Relaxed structures: In0.25Ga0.75As0.1875Sb0.8125/Al0.75Ga0.25Sb on GaSb(001)

Each layer is strained to the substrate's lattice, and an alloy is one quasirandom cell.

A superlattice of the two layers (Al19As4Ga22In7Sb44), relaxed in r2SCAN:
96
Lattice="8.6394 0 0 0 8.6394 0 0 0 37.0212" pbc="T T T"
Ga 4.325 4.349 0.714
Ga 8.635 4.363 0.695
In 0.104 8.606 0.76
Ga 4.222 8.598 0.785
Sb 2.153 4.409 2.209
Sb 6.488 4.397 2.243
As 2.25 8.544 2.287
Sb 6.402 8.569 2.269
In 2.166 2.085 3.775
Ga 6.477 6.496 3.84
Ga 2.185 6.554 3.762
In 6.493 2.154 3.911
Sb 0.023 6.512 5.332
Sb 4.316 6.499 5.343
Sb 0.054 2.123 5.594
Sb 4.282 2.132 5.553
Ga 0.001 4.398 6.941
Ga 4.323 4.373 6.893
Ga 0.088 8.546 7.044
Ga 4.248 8.575 6.999
Sb 2.194 4.44 8.395
As 2.191 8.5 8.405
Sb 6.443 4.359 8.471
Sb 6.463 8.608 8.488
In 2.179 2.065 9.858
Ga 2.264 6.559 9.944
Ga 6.45 2.156 9.975
Ga 6.351 6.495 10.05
Sb 0.021 6.453 11.365
As 4.276 6.525 11.448
Sb 8.583 2.208 11.504
Sb 4.364 2.132 11.579
Ga 4.304 4.476 12.879
Ga 0.011 4.387 12.956
Ga 4.26 8.496 13.007
In 0.08 8.588 13.122
Sb 2.181 4.425 14.446
Sb 6.459 4.46 14.433
As 2.298 8.518 14.54
Sb 6.363 8.519 14.595
In 2.231 2.084 15.996
Ga 2.196 6.545 16.033
In 6.432 2.214 16.082
Ga 6.461 6.443 16.159
Sb 0.038 6.495 17.6
Sb 0.034 2.15 17.713
Sb 4.296 6.464 17.663
Sb 4.302 2.18 17.832
Al 0.034 4.348 19.187
Al 0.005 8.614 19.215
Ga 4.285 4.368 19.27
Al 4.322 8.601 19.253
Sb 6.491 4.341 20.736
Sb 2.147 4.341 20.803
Sb 2.155 8.618 20.783
Sb 6.491 8.618 20.776
Al 2.162 2.155 22.311
Al 6.48 2.17 22.285
Al 6.485 6.468 22.327
Al 2.155 6.484 22.357
Sb 8.634 2.16 23.843
Sb 4.327 2.161 23.853
Sb 4.329 6.477 23.878
Sb 8.629 6.476 23.883
Ga 4.325 0.005 25.396
Al 8.633 0.01 25.401
Ga 4.323 4.312 25.399
Al 8.636 4.306 25.404
Sb 2.168 -0.001 26.93
Sb 6.47 0.006 26.94
Sb 2.168 4.317 26.932
Sb 6.47 4.31 26.942
Al 2.162 2.16 28.472
Ga 6.468 2.157 28.47
Al 2.163 6.476 28.479
Al 6.473 6.478 28.48
Sb 4.326 2.156 30.007
Sb 8.625 2.159 30.002
Sb 4.32 6.481 30.027
Sb 8.635 6.476 30.028
Ga 4.331 4.309 31.526
Al 4.32 0.008 31.567
Al 8.634 0.01 31.562
Al 8.62 4.306 31.567
Sb 2.158 0.017 33.109
Sb 6.476 0.015 33.114
Sb 2.187 4.301 33.055
Sb 6.443 4.303 33.112
Al 2.183 6.454 34.594
Al 6.447 6.483 34.633
Al 2.183 2.184 34.654
Al 6.447 2.154 34.693
Sb 0.011 6.41 36.087
Sb 0.013 2.239 36.17
Sb 4.297 6.492 36.195
Sb 4.295 2.138 36.274
